Relaxed structures from a DFT study of these cases:
- (cyclopentadienyl)tris(dimethylamido)hafnium adsorbed on a full inhibitor layer of butanal (bound by butanal → C4H7O* + ½ H2; 3.8 per nm²) on bare Ru(0001)
- the reaction HfCp(NMe2)3 → C11H22HfN3* + H* (by C-H scission; HfCp(NMe2)3 = (cyclopentadienyl)tris(dimethylamido)hafnium) at a full inhibitor layer of butanal (bound by butanal → C4H7O* + ½ H2; 3.8 per nm²) on bare Ru(0001)
- the reaction HfCp(NMe2)3 → Hf(C5H5)(NMe2)2* + NMe2* (HfCp(NMe2)3 = (cyclopentadienyl)tris(dimethylamido)hafnium) at a full inhibitor layer of butanal (bound by butanal → C4H7O* + ½ H2; 3.8 per nm²) on bare Ru(0001)
- the reaction [C4H7O]* + HfCp(NMe2)3 → NMe2* + [C4H7O]Hf(C5H5)(NMe2)2* (HfCp(NMe2)3 = (cyclopentadienyl)tris(dimethylamido)hafnium) at a full inhibitor layer of butanal (bound by butanal → C4H7O* + ½ H2; 3.8 per nm²) on bare Ru(0001)
- (cyclopentadienyl)tris(dimethylamido)hafnium adsorbed on a full inhibitor layer of butanal (bound by butanal → C4H7O* + ½ H2; 3.8 per nm²), less one molecule per cell, on bare Ru(0001)
- the reaction HfCp(NMe2)3 → C11H22HfN3* + H* (by C-H scission; HfCp(NMe2)3 = (cyclopentadienyl)tris(dimethylamido)hafnium) at a full inhibitor layer of butanal (bound by butanal → C4H7O* + ½ H2; 3.8 per nm²), less one molecule per cell, on bare Ru(0001)
- the reaction [C4H7O]* + HfCp(NMe2)3 → NMe2* + [C4H7O]Hf(C5H5)(NMe2)2* (HfCp(NMe2)3 = (cyclopentadienyl)tris(dimethylamido)hafnium) at a full inhibitor layer of butanal (bound by butanal → C4H7O* + ½ H2; 3.8 per nm²), less one molecule per cell, on bare Ru(0001)
- the reaction HfCp(NMe2)3 → Hf(C5H5)(NMe2)2* + NMe2* (HfCp(NMe2)3 = (cyclopentadienyl)tris(dimethylamido)hafnium) at a full inhibitor layer of butanal (bound by butanal → C4H7O* + ½ H2; 3.8 per nm²), less one molecule per cell, on bare Ru(0001)

They can include metastable forms and reference structures, such as a clean host or a free molecule. Learned potentials proposed many of the starting structures, and made any amorphous part.

A slab (C20H35O5Ru100), relaxed in r2SCAN+rVV10 with the first 50 atoms held:
160
Lattice="13.485 0 0 -6.7425 11.6784 0 0 0 25" pbc="T T F"
Ru 0 1.557 6
Ru 2.697 1.557 6
Ru 5.394 1.557 6
Ru 8.091 1.557 6
Ru 10.788 1.557 6
Ru -1.349 3.893 6
Ru 1.348 3.893 6
Ru 4.045 3.893 6
Ru 6.742 3.893 6
Ru 9.439 3.893 6
Ru -2.697 6.229 6
Ru 0 6.229 6
Ru 2.697 6.229 6
Ru 5.394 6.229 6
Ru 8.091 6.229 6
Ru -4.046 8.564 6
Ru -1.349 8.564 6
Ru 1.348 8.564 6
Ru 4.045 8.564 6
Ru 6.742 8.564 6
Ru -5.394 10.9 6
Ru -2.697 10.9 6
Ru 0 10.9 6
Ru 2.697 10.9 6
Ru 5.394 10.9 6
Ru 1.348 0.779 8.126
Ru 4.045 0.779 8.126
Ru 6.742 0.779 8.126
Ru 9.439 0.779 8.126
Ru 12.136 0.779 8.126
Ru 0 3.114 8.126
Ru 2.697 3.114 8.126
Ru 5.394 3.114 8.126
Ru 8.091 3.114 8.126
Ru 10.788 3.114 8.126
Ru -1.349 5.45 8.126
Ru 1.348 5.45 8.126
Ru 4.045 5.45 8.126
Ru 6.742 5.45 8.126
Ru 9.439 5.45 8.126
Ru -2.697 7.786 8.126
Ru 0 7.786 8.126
Ru 2.697 7.786 8.126
Ru 5.394 7.786 8.126
Ru 8.091 7.786 8.126
Ru -4.046 10.121 8.126
Ru -1.349 10.121 8.126
Ru 1.348 10.121 8.126
Ru 4.045 10.121 8.126
Ru 6.742 10.121 8.126
Ru 2.683 1.56 10.235
Ru 5.399 1.554 10.248
Ru 8.083 1.567 10.243
Ru 10.796 1.556 10.228
Ru 1.349 3.885 10.249
Ru 0.001 6.222 10.237
Ru 2.691 6.227 10.249
Ru 5.408 6.226 10.238
Ru -1.354 8.563 10.235
Ru 4.044 8.566 10.242
Ru 6.746 8.553 10.238
Ru -2.689 10.885 10.232
Ru 2.707 10.886 10.244
Ru -0.005 1.548 10.261
Ru -1.356 3.878 10.276
Ru 4.045 3.883 10.251
Ru 6.727 3.887 10.28
Ru 9.431 3.882 10.26
Ru -2.701 6.231 10.273
Ru 8.074 6.232 10.254
Ru -4.051 8.554 10.267
Ru 1.342 8.557 10.261
Ru -5.403 10.898 10.264
Ru -0.017 10.909 10.255
Ru 5.372 10.891 10.254
Ru 3.994 0.749 12.341
Ru 9.394 0.75 12.337
Ru 12.154 0.75 12.284
Ru 1.348 0.764 12.307
Ru 6.765 0.79 12.307
Ru 2.759 3.131 12.292
Ru 5.333 3.123 12.334
Ru 10.723 3.121 12.322
Ru 8.125 3.158 12.326
Ru -1.295 5.442 12.294
Ru 1.287 5.452 12.304
Ru 4.06 5.454 12.277
Ru 6.771 5.467 12.299
Ru 9.405 5.477 12.282
Ru -0.009 7.773 12.29
Ru 2.694 7.773 12.304
Ru 8.062 7.767 12.305
Ru -4.078 10.099 12.289
Ru -1.335 10.104 12.32
Ru 1.342 10.114 12.277
Ru 4.085 10.123 12.335
Ru 6.745 10.122 12.275
Ru -0.067 3.062 12.403
Ru -2.719 7.757 12.388
Ru 5.364 7.789 12.397
O 3.866 2.882 14.143
O 0.153 5.314 14.11
C 8.268 0.635 14.228
C 2.835 0.667 14.238
H 1.852 1.222 14.222
O 9.266 2.874 14.154
C 4.093 7.486 14.175
H 2.997 7.847 14.192
H 7.264 1.161 14.25
H 4.128 5.257 14.291
H -0.546 7.776 14.342
C -1.497 8.39 14.256
O -1.346 9.703 14.324
O 4.504 9.859 14.339
H -4.151 10.17 14.342
C 3.951 1.554 14.383
C 9.361 1.551 14.38
C 0.298 3.998 14.405
H 1.139 10.162 14.43
C -0.803 3.123 14.522
H -1.785 3.604 14.55
C 4.937 8.612 14.479
C -2.715 7.721 14.594
H 1.254 3.73 14.861
C 4.236 6.179 14.925
H -3.492 8.397 14.944
H 12.316 1.028 14.954
H 4.783 1.245 15.018
H 10.199 1.238 15.005
H -1.874 5.794 14.99
H 9.851 5.832 15.026
C -3.947 11.048 15.007
C 1.553 11.022 15.013
H 5.789 8.462 15.149
H 2.59 10.754 15.228
H 5.259 6.1 15.307
C -2.729 6.392 15.306
C -0.69 1.909 15.408
H -2.958 10.834 15.415
H 0.363 1.643 15.517
H 2.188 6.08 15.608
H -6.027 11.055 15.614
C 3.196 6.035 16.031
H -0.326 11.324 16.048
C -5.035 10.997 16.071
C 0.719 11.117 16.287
H 3.309 5.08 16.547
H -4.976 10.062 16.632
H 11.139 2.459 16.707
H 1.811 0.147 16.777
C 12.192 2.176 16.787
C -2.69 6.572 16.825
H 3.3 6.842 16.76
H 0.75 10.18 16.846
H 7.843 0.239 16.926
H -1.766 7.069 17.129
H -3.527 7.18 17.175
H -0.77 2.998 17.281
H -2.742 5.605 17.331
H 12.26 1.292 17.424

A slab (C20H35O5Ru100), relaxed in r2SCAN+rVV10 with the first 50 atoms held:
160
Lattice="13.485 0 0 -6.7425 11.6784 0 0 0 25" pbc="T T F"
Ru 0 1.557 6
Ru 2.697 1.557 6
Ru 5.394 1.557 6
Ru 8.091 1.557 6
Ru 10.788 1.557 6
Ru -1.349 3.893 6
Ru 1.348 3.893 6
Ru 4.045 3.893 6
Ru 6.742 3.893 6
Ru 9.439 3.893 6
Ru -2.697 6.229 6
Ru 0 6.229 6
Ru 2.697 6.229 6
Ru 5.394 6.229 6
Ru 8.091 6.229 6
Ru -4.046 8.564 6
Ru -1.349 8.564 6
Ru 1.348 8.564 6
Ru 4.045 8.564 6
Ru 6.742 8.564 6
Ru -5.394 10.9 6
Ru -2.697 10.9 6
Ru 0 10.9 6
Ru 2.697 10.9 6
Ru 5.394 10.9 6
Ru 1.348 0.779 8.126
Ru 4.045 0.779 8.126
Ru 6.742 0.779 8.126
Ru 9.439 0.779 8.126
Ru 12.136 0.779 8.126
Ru 0 3.114 8.126
Ru 2.697 3.114 8.126
Ru 5.394 3.114 8.126
Ru 8.091 3.114 8.126
Ru 10.788 3.114 8.126
Ru -1.349 5.45 8.126
Ru 1.348 5.45 8.126
Ru 4.045 5.45 8.126
Ru 6.742 5.45 8.126
Ru 9.439 5.45 8.126
Ru -2.697 7.786 8.126
Ru 0 7.786 8.126
Ru 2.697 7.786 8.126
Ru 5.394 7.786 8.126
Ru 8.091 7.786 8.126
Ru -4.046 10.121 8.126
Ru -1.349 10.121 8.126
Ru 1.348 10.121 8.126
Ru 4.045 10.121 8.126
Ru 6.742 10.121 8.126
Ru -0.01 1.543 10.244
Ru 2.682 1.565 10.234
Ru 5.395 1.558 10.249
Ru 8.094 1.564 10.246
Ru -1.35 3.887 10.244
Ru 1.349 3.887 10.243
Ru 0.005 6.222 10.236
Ru 5.396 6.227 10.245
Ru -1.349 8.563 10.232
Ru 4.04 8.565 10.245
Ru 6.742 8.56 10.244
Ru -2.689 10.888 10.234
Ru -0.009 10.904 10.249
Ru 2.696 10.903 10.247
Ru 10.8 1.566 10.255
Ru 4.043 3.895 10.255
Ru 6.739 3.875 10.273
Ru 9.43 3.886 10.277
Ru -2.708 6.235 10.261
Ru 2.693 6.232 10.257
Ru 8.088 6.226 10.251
Ru -4.048 8.553 10.268
Ru 1.354 8.567 10.255
Ru -5.404 10.898 10.253
Ru 5.387 10.891 10.272
Ru 12.14 0.735 12.299
Ru 1.345 0.765 12.306
Ru 3.977 0.753 12.324
Ru 6.743 0.797 12.313
Ru 9.466 0.793 12.313
Ru 2.754 3.137 12.295
Ru 5.337 3.125 12.332
Ru 8.104 3.125 12.3
Ru 10.778 3.136 12.319
Ru 6.76 5.421 12.316
Ru 9.444 5.419 12.292
Ru -1.29 5.45 12.277
Ru 1.296 5.461 12.322
Ru 4.022 5.466 12.289
Ru 0.015 7.784 12.282
Ru 2.68 7.783 12.279
Ru 8.081 7.787 12.333
Ru -4.07 10.12 12.277
Ru -1.346 10.09 12.312
Ru 4.065 10.107 12.302
Ru 6.717 10.135 12.286
Ru -0.065 3.065 12.374
Ru -2.703 7.752 12.363
Ru 5.358 7.766 12.369
Ru 1.393 10.125 12.355
O 3.877 2.871 14.132
O 0.005 5.274 14.082
C 8.138 0.009 14.185
C 2.815 0.679 14.229
H 9.112 0.655 14.207
H 1.841 1.256 14.217
H 6.794 5.796 14.209
C 6.655 6.956 14.188
O 7.028 0.675 14.345
H -2.034 3.632 14.348
C -1.523 8.405 14.273
O -1.408 9.72 14.313
H -4.184 10.172 14.312
C 3.948 1.544 14.375
C -1.06 3.091 14.357
C 0.082 3.949 14.368
H 4.405 5.433 14.371
O 7.747 7.651 14.374
H -0.565 7.813 14.374
C 5.335 7.39 14.532
C 1.593 10.313 14.531
H 3.758 10.303 14.505
C -2.743 7.728 14.562
H 11.902 1.031 14.793
H 9.837 5.812 14.897
H 3.323 6.72 14.93
H -3.552 8.39 14.853
H 4.805 1.211 14.962
H 0.957 3.657 14.953
C 4.35 6.35 15.013
H 0.714 9.863 14.99
C -4.002 11.052 14.985
H -1.893 5.832 15.088
H 5.31 8.339 15.067
H 3.008 8.812 15.072
C 2.917 9.899 15.117
C -1.067 1.885 15.266
C -2.801 6.405 15.281
H -0.038 1.558 15.434
H -3.031 10.831 15.431
H -6.103 11.084 15.49
C -5.137 11.002 15.997
H 10.695 2.493 16.438
C 4.623 5.873 16.439
H 5.622 5.439 16.517
H -5.125 10.054 16.538
C 11.74 2.21 16.596
C 3.117 10.389 16.551
H 3.062 11.478 16.6
H 1.691 0.14 16.719
H 3.898 5.116 16.741
C -2.984 6.61 16.785
H 4.09 10.078 16.943
H -3.904 7.161 16.993
H -1.242 3.047 17.086
H 4.561 6.711 17.137
H -2.148 7.178 17.2
H 2.341 9.987 17.205
H 11.762 1.353 17.271
H -3.036 5.651 17.307

A slab (C31H58HfN3O5Ru100), relaxed in r2SCAN+rVV10 with the first 50 atoms held:
198
Lattice="13.485 0 0 -6.7425 11.6784 0 0 0 30" pbc="T T F"
Ru 0 1.557 6
Ru 2.697 1.557 6
Ru 5.394 1.557 6
Ru 8.091 1.557 6
Ru 10.788 1.557 6
Ru -1.349 3.893 6
Ru 1.348 3.893 6
Ru 4.045 3.893 6
Ru 6.742 3.893 6
Ru 9.439 3.893 6
Ru -2.697 6.229 6
Ru 0 6.229 6
Ru 2.697 6.229 6
Ru 5.394 6.229 6
Ru 8.091 6.229 6
Ru -4.046 8.564 6
Ru -1.349 8.564 6
Ru 1.348 8.564 6
Ru 4.045 8.564 6
Ru 6.742 8.564 6
Ru -5.394 10.9 6
Ru -2.697 10.9 6
Ru 0 10.9 6
Ru 2.697 10.9 6
Ru 5.394 10.9 6
Ru 1.348 0.779 8.126
Ru 4.045 0.779 8.126
Ru 6.742 0.779 8.126
Ru 9.439 0.779 8.126
Ru 12.136 0.779 8.126
Ru 0 3.114 8.126
Ru 2.697 3.114 8.126
Ru 5.394 3.114 8.126
Ru 8.091 3.114 8.126
Ru 10.788 3.114 8.126
Ru -1.349 5.45 8.126
Ru 1.348 5.45 8.126
Ru 4.045 5.45 8.126
Ru 6.742 5.45 8.126
Ru 9.439 5.45 8.126
Ru -2.697 7.786 8.126
Ru 0 7.786 8.126
Ru 2.697 7.786 8.126
Ru 5.394 7.786 8.126
Ru 8.091 7.786 8.126
Ru -4.046 10.121 8.126
Ru -1.349 10.121 8.126
Ru 1.348 10.121 8.126
Ru 4.045 10.121 8.126
Ru 6.742 10.121 8.126
Ru 5.411 1.548 10.247
Ru 8.083 1.545 10.247
Ru 2.692 1.567 10.24
Ru 4.049 3.893 10.237
Ru 6.742 3.875 10.248
Ru 9.43 3.891 10.24
Ru 5.386 6.232 10.248
Ru -4.052 8.551 10.25
Ru -1.343 8.563 10.231
Ru 1.343 8.574 10.247
Ru 6.736 8.558 10.231
Ru -2.691 10.891 10.229
Ru 10.791 1.547 10.255
Ru -0.004 1.564 10.264
Ru -1.341 3.889 10.266
Ru 1.346 3.894 10.261
Ru -2.715 6.231 10.265
Ru -0.002 6.226 10.253
Ru 2.689 6.235 10.259
Ru 8.101 6.235 10.256
Ru 4.046 8.566 10.258
Ru -5.41 10.913 10.26
Ru 0.002 10.904 10.263
Ru 2.694 10.894 10.253
Ru 5.392 10.897 10.262
Ru -4.04 10.135 12.243
Ru 9.468 0.747 12.29
Ru 1.35 0.789 12.303
Ru 6.757 0.807 12.313
Ru 12.138 0.75 12.298
Ru 2.773 3.148 12.291
Ru 5.339 3.117 12.318
Ru 8.098 3.128 12.317
Ru 10.8 3.083 12.266
Ru -1.369 5.448 12.271
Ru 6.706 5.432 12.251
Ru 1.33 5.465 12.323
Ru 4.044 5.487 12.27
Ru -0.013 7.786 12.285
Ru 2.679 7.806 12.295
Ru 8.064 7.836 12.301
Ru -1.363 10.113 12.286
Ru 4.063 10.141 12.288
Ru 6.739 10.107 12.336
Ru 3.977 0.748 12.355
Ru -0.029 3.114 12.407
Ru 9.41 5.355 12.361
Ru -2.739 7.744 12.376
Ru 5.382 7.764 12.424
Ru 1.355 10.197 12.485
O 4.097 2.956 14.091
N 8.719 4.122 14.062
O 7.503 9.076 14.099
C -1.652 8.499 14.227
H 2.031 1.361 14.302
C 4.147 1.614 14.329
H 2.385 7.801 14.338
O -1.581 9.818 14.275
C 2.982 0.789 14.359
H 10.552 3.044 14.353
H 6.833 5.059 14.352
O 1.125 5.334 14.36
H -0.68 7.939 14.353
C 6.761 7.988 14.362
C 0.942 4.03 14.453
C -0.341 3.433 14.575
C -2.819 7.765 14.57
C 5.366 8.004 14.609
C 1.298 9.698 14.58
C 1.652 11.079 14.561
H 1.826 3.442 14.731
H -1.128 4.171 14.723
H 7.34 7.138 14.731
H 2.708 11.353 14.671
H 4.979 9.002 14.817
H -4.248 10.406 14.812
H 5.037 1.266 14.857
C 9.64 3.358 14.893
C 7.646 4.584 14.927
H -1.752 5.964 14.918
H -3.661 8.373 14.897
H 0.258 9.6 14.86
O 7.53 0.332 15.116
H 12.05 1.682 15.142
H 9.994 5.823 15.085
C 2.182 8.597 15.103
H 0.284 1.492 15.218
H 9.158 2.44 15.25
H 5.366 5.962 15.238
H 3.789 6.663 15.242
C -2.646 6.471 15.308
C -3.822 11.289 15.302
C -0.514 2.203 15.43
H 3.162 8.993 15.375
H 7.19 3.744 15.468
C 4.831 6.885 15.476
H -2.806 11.02 15.582
H 8.011 5.319 15.662
H 9.984 3.941 15.761
H 0.62 7.367 15.959
H 10.524 0.633 16.311
C 1.545 7.85 16.276
H -5.725 11.623 16.309
H 4.987 3.549 16.433
C -4.661 11.577 16.547
H -0.766 9.658 16.57
H 2.201 7.065 16.654
C -2.497 6.656 16.817
H 4.692 1.864 16.885
C -0.527 2.548 16.918
H 2.37 0.845 17.015
C 4.99 7.194 16.965
Hf 7.367 0.759 17.093
H -1.316 3.272 17.142
H -1.605 7.241 17.055
H 1.307 8.53 17.096
C 9.931 0.57 17.211
C 5.156 2.795 17.214
H 0.423 3.001 17.214
H -3.362 7.178 17.238
H 6.043 7.352 17.218
H 4.449 8.103 17.242
H -2.405 5.69 17.324
H 2.713 10.081 17.333
H -4.528 10.781 17.284
H -0.695 1.664 17.537
N 6.578 2.611 17.497
H -2.285 9.762 17.453
C -1.204 9.95 17.522
H 6.81 4.705 17.602
H 4.611 6.376 17.583
C 2.623 11.071 17.751
N -0.934 11.341 17.813
H 9.85 2.676 17.89
C 9.568 1.646 18.042
H 4.627 3.125 18.12
C 7.058 3.799 18.172
H 8.137 3.784 18.314
H -0.812 9.285 18.31
C 1.926 11.418 18.935
H -2.657 11.616 19.002
C 5.178 0.041 19.066
C 8.786 1.138 19.111
H 6.581 3.912 19.158
H 5.405 1.077 19.324
H 1.39 10.736 19.579
H 8.35 1.717 19.911
H -1.227 11.079 19.897

A slab (C31H58HfN3O5Ru100), relaxed in r2SCAN+rVV10 with the first 50 atoms held:
198
Lattice="13.485 0 0 -6.7425 11.6784 0 0 0 30" pbc="T T F"
Ru 0 1.557 6
Ru 2.697 1.557 6
Ru 5.394 1.557 6
Ru 8.091 1.557 6
Ru 10.788 1.557 6
Ru -1.349 3.893 6
Ru 1.348 3.893 6
Ru 4.045 3.893 6
Ru 6.742 3.893 6
Ru 9.439 3.893 6
Ru -2.697 6.229 6
Ru 0 6.229 6
Ru 2.697 6.229 6
Ru 5.394 6.229 6
Ru 8.091 6.229 6
Ru -4.046 8.564 6
Ru -1.349 8.564 6
Ru 1.348 8.564 6
Ru 4.045 8.564 6
Ru 6.742 8.564 6
Ru -5.394 10.9 6
Ru -2.697 10.9 6
Ru 0 10.9 6
Ru 2.697 10.9 6
Ru 5.394 10.9 6
Ru 1.348 0.779 8.126
Ru 4.045 0.779 8.126
Ru 6.742 0.779 8.126
Ru 9.439 0.779 8.126
Ru 12.136 0.779 8.126
Ru 0 3.114 8.126
Ru 2.697 3.114 8.126
Ru 5.394 3.114 8.126
Ru 8.091 3.114 8.126
Ru 10.788 3.114 8.126
Ru -1.349 5.45 8.126
Ru 1.348 5.45 8.126
Ru 4.045 5.45 8.126
Ru 6.742 5.45 8.126
Ru 9.439 5.45 8.126
Ru -2.697 7.786 8.126
Ru 0 7.786 8.126
Ru 2.697 7.786 8.126
Ru 5.394 7.786 8.126
Ru 8.091 7.786 8.126
Ru -4.046 10.121 8.126
Ru -1.349 10.121 8.126
Ru 1.348 10.121 8.126
Ru 4.045 10.121 8.126
Ru 6.742 10.121 8.126
Ru 8.088 1.542 10.238
Ru 10.792 1.548 10.249
Ru 2.695 1.563 10.235
Ru 5.397 1.552 10.231
Ru 1.353 3.891 10.249
Ru 6.73 3.883 10.241
Ru 9.437 3.899 10.236
Ru 0.002 6.222 10.249
Ru -4.05 8.556 10.244
Ru -1.346 8.562 10.232
Ru 6.735 8.557 10.232
Ru -2.694 10.897 10.247
Ru -0.001 1.565 10.254
Ru -1.337 3.892 10.258
Ru 4.041 3.899 10.257
Ru -2.711 6.233 10.264
Ru 2.699 6.233 10.262
Ru 5.38 6.236 10.255
Ru 8.107 6.236 10.256
Ru 1.347 8.578 10.254
Ru 4.048 8.565 10.267
Ru -5.405 10.908 10.254
Ru 0.012 10.902 10.285
Ru 2.693 10.896 10.253
Ru 5.391 10.895 10.259
Ru 1.332 0.78 12.28
Ru 9.466 0.75 12.286
Ru 12.139 0.756 12.291
Ru 6.731 0.868 12.32
Ru 2.699 3.11 12.29
Ru 5.397 3.104 12.32
Ru 8.137 3.146 12.281
Ru 10.811 3.083 12.259
Ru -1.362 5.448 12.269
Ru 4.055 5.444 12.293
Ru 6.707 5.433 12.254
Ru 1.346 5.456 12.319
Ru -0.016 7.785 12.274
Ru 2.683 7.798 12.303
Ru 8.067 7.83 12.298
Ru -4.045 10.15 12.252
Ru -1.379 10.094 12.287
Ru 4.06 10.148 12.289
Ru 6.746 10.116 12.331
Ru 4.003 0.778 12.362
Ru -0.007 3.108 12.412
Ru 9.427 5.36 12.364
Ru -2.738 7.743 12.384
Ru 5.389 7.765 12.419
Ru 1.377 10.186 12.493
O 5.96 1.994 14.092
N 8.75 4.104 14.051
O 7.525 9.136 14.1
H 10.585 3.022 14.346
H 6.86 5.03 14.335
H 2.202 7.577 14.279
C -1.714 8.486 14.276
O -1.651 9.807 14.292
C 5.044 1.028 14.351
C 0.962 4.046 14.414
O 1.106 5.353 14.352
H -0.751 7.932 14.418
C 6.814 8.033 14.368
C 3.661 1.267 14.497
H 3.392 2.32 14.612
C -0.299 3.41 14.573
C -2.894 7.766 14.585
C 5.415 8.01 14.605
C 1.309 9.583 14.573
H 1.865 3.467 14.667
H -1.097 4.133 14.744
H 7.412 7.194 14.741
C 1.806 10.907 14.694
H 5.464 0.109 14.751
H 1.804 0.211 14.787
H 5.006 8.999 14.82
H 2.888 11.059 14.762
C 9.666 3.326 14.88
C 7.674 4.56 14.914
H -3.742 8.39 14.87
H 0.267 9.545 14.866
C 2.137 8.412 15.032
H 9.927 5.812 15.081
H -1.818 5.992 15.053
H -3.502 10.952 15.114
C 2.804 0.27 15.241
H 12.201 1.598 15.162
H 9.18 2.401 15.216
H 5.466 5.972 15.239
H 3.869 6.629 15.225
H 3.157 8.739 15.224
O 7.819 0.179 15.333
H 0.452 1.535 15.268
C -0.404 2.188 15.449
H 7.227 3.714 15.444
C -2.752 6.486 15.356
C 4.903 6.878 15.472
H 8.03 5.298 15.649
H 9.997 3.896 15.761
H 0.552 7.348 16.067
C 1.546 7.746 16.278
H 10.757 0.582 16.405
H 5.446 3.715 16.544
H 5.172 1.977 16.648
H 2.165 6.914 16.615
H -0.697 9.782 16.61
C 2.674 0.595 16.728
H 2.315 1.615 16.883
C -0.467 2.582 16.924
C -2.744 6.716 16.867
C 5.038 7.189 16.962
H -1.318 3.243 17.111
H 1.453 8.469 17.092
H 3.644 0.503 17.22
Hf 7.654 0.739 17.246
C 5.556 2.836 17.198
H 0.434 3.129 17.213
H -3.665 7.21 17.189
H -1.906 7.35 17.165
H 6.082 7.38 17.225
H 4.465 8.08 17.236
H -4.77 11.591 17.215
C 10.193 0.502 17.324
H -2.661 5.771 17.411
H 2.944 10.016 17.391
H -2.192 9.967 17.523
H -0.564 1.711 17.575
N 6.939 2.631 17.609
H 4.68 6.358 17.575
C -1.096 10.047 17.588
H 7.289 4.708 17.768
C 2.881 10.995 17.842
N -0.694 11.384 17.966
H 10.138 2.593 18.057
H 4.905 2.99 18.072
C 9.857 1.561 18.189
H -0.76 9.293 18.32
C 7.381 3.785 18.359
H 8.419 3.694 18.674
C 2.208 11.319 19.047
H 4.408 0 19.265
C 5.506 0.055 19.265
C 9.085 1.032 19.257
H 6.764 3.931 19.26
H 5.79 1.072 19.546
H 1.671 10.629 19.68
H 8.671 1.594 20.081
H -0.882 11.05 20.054

A slab (C20H35O5Ru100), relaxed in r2SCAN+rVV10 with the first 50 atoms held:
160
Lattice="13.485 0 0 -6.7425 11.6784 0 0 0 25" pbc="T T F"
Ru 0 1.557 6
Ru 2.697 1.557 6
Ru 5.394 1.557 6
Ru 8.091 1.557 6
Ru 10.788 1.557 6
Ru -1.349 3.893 6
Ru 1.348 3.893 6
Ru 4.045 3.893 6
Ru 6.742 3.893 6
Ru 9.439 3.893 6
Ru -2.697 6.229 6
Ru 0 6.229 6
Ru 2.697 6.229 6
Ru 5.394 6.229 6
Ru 8.091 6.229 6
Ru -4.046 8.564 6
Ru -1.349 8.564 6
Ru 1.348 8.564 6
Ru 4.045 8.564 6
Ru 6.742 8.564 6
Ru -5.394 10.9 6
Ru -2.697 10.9 6
Ru 0 10.9 6
Ru 2.697 10.9 6
Ru 5.394 10.9 6
Ru 1.348 0.779 8.126
Ru 4.045 0.779 8.126
Ru 6.742 0.779 8.126
Ru 9.439 0.779 8.126
Ru 12.136 0.779 8.126
Ru 0 3.114 8.126
Ru 2.697 3.114 8.126
Ru 5.394 3.114 8.126
Ru 8.091 3.114 8.126
Ru 10.788 3.114 8.126
Ru -1.349 5.45 8.126
Ru 1.348 5.45 8.126
Ru 4.045 5.45 8.126
Ru 6.742 5.45 8.126
Ru 9.439 5.45 8.126
Ru -2.697 7.786 8.126
Ru 0 7.786 8.126
Ru 2.697 7.786 8.126
Ru 5.394 7.786 8.126
Ru 8.091 7.786 8.126
Ru -4.046 10.121 8.126
Ru -1.349 10.121 8.126
Ru 1.348 10.121 8.126
Ru 4.045 10.121 8.126
Ru 6.742 10.121 8.126
Ru 0.005 1.546 10.24
Ru 2.687 1.562 10.231
Ru 5.391 1.555 10.228
Ru 8.091 1.556 10.249
Ru -1.344 3.894 10.242
Ru 0.002 6.214 10.239
Ru -4.047 8.558 10.244
Ru -1.349 8.566 10.229
Ru 6.731 8.557 10.227
Ru -2.688 10.891 10.247
Ru 2.699 10.901 10.239
Ru 10.788 1.568 10.253
Ru 1.356 3.885 10.257
Ru 4.04 3.892 10.273
Ru 6.742 3.901 10.26
Ru 9.438 3.894 10.27
Ru -2.704 6.231 10.255
Ru 2.699 6.222 10.27
Ru 5.39 6.228 10.25
Ru 8.095 6.23 10.253
Ru 1.352 8.569 10.263
Ru 4.05 8.558 10.267
Ru -5.408 10.897 10.264
Ru 0 10.906 10.269
Ru 5.394 10.885 10.275
Ru 1.337 0.765 12.29
Ru 9.442 0.791 12.312
Ru 12.158 0.757 12.282
Ru 6.708 0.853 12.303
Ru 2.698 3.094 12.317
Ru 5.437 3.129 12.321
Ru 8.116 3.145 12.281
Ru 10.805 3.14 12.317
Ru 4.04 5.426 12.302
Ru 6.752 5.416 12.286
Ru 9.421 5.449 12.301
Ru -1.291 5.46 12.28
Ru 1.305 5.458 12.342
Ru 0.009 7.791 12.266
Ru 2.689 7.753 12.29
Ru 8.074 7.836 12.284
Ru -4.043 10.149 12.256
Ru -1.37 10.095 12.32
Ru 4.035 10.116 12.314
Ru 6.747 10.082 12.35
Ru 4.006 0.779 12.36
Ru -0.032 3.067 12.381
Ru 5.359 7.732 12.414
Ru -2.728 7.762 12.362
Ru 1.356 10.102 12.357
O 5.941 1.984 14.075
O -0.131 5.265 14.112
O 7.444 8.918 14.116
C 2.571 10.91 14.237
O 9.317 0.533 14.342
C 4.897 1.162 14.345
C -1.168 3.044 14.27
H 11.326 3.59 14.25
C 6.677 7.834 14.348
O -1.674 9.772 14.33
H 3.603 10.41 14.28
C 3.538 1.586 14.36
H 3.398 2.69 14.402
C -0.049 3.937 14.379
C -1.795 8.452 14.354
C -3.036 7.793 14.544
H -0.872 7.865 14.538
C 1.472 10.055 14.547
H 11.878 0.929 14.566
C 5.288 7.838 14.618
H 1.557 0.781 14.675
H 9.601 5.817 14.745
H 7.241 6.944 14.661
H 2.666 8.291 14.705
H -3.866 8.465 14.76
H 5.158 0.236 14.86
H 4.874 8.807 14.894
H 0.595 10.57 14.938
H 0.782 3.654 15.028
H 5.206 5.731 14.968
C 12.269 1.801 15.13
H -2.171 5.926 15.135
H 0.979 8.012 15.052
C 2.546 0.787 15.171
C -3.122 6.455 15.236
H 3.683 6.541 15.241
C 1.786 8.732 15.201
H -3.874 11.418 15.188
H -0.2 1.533 15.43
C 4.763 6.646 15.388
H 10.354 2.219 16.044
C 11.378 2.002 16.352
C 2.391 1.321 16.593
H 2.059 2.363 16.59
C -3.495 6.606 16.711
C 2.061 8.886 16.697
H 9.035 7.126 16.82
C 5.091 6.733 16.88
H 2.916 9.544 16.873
H 11.357 1.104 16.973
H 11.748 2.833 16.959
H 6.172 6.729 17.037
H 3.347 1.28 17.12
H 1.663 0.735 17.158
H 9.905 5.632 17.196
H -2.737 7.188 17.24
H 2.268 7.92 17.162
H 1.195 9.326 17.197
H 4.695 7.651 17.318
H 4.668 5.887 17.424
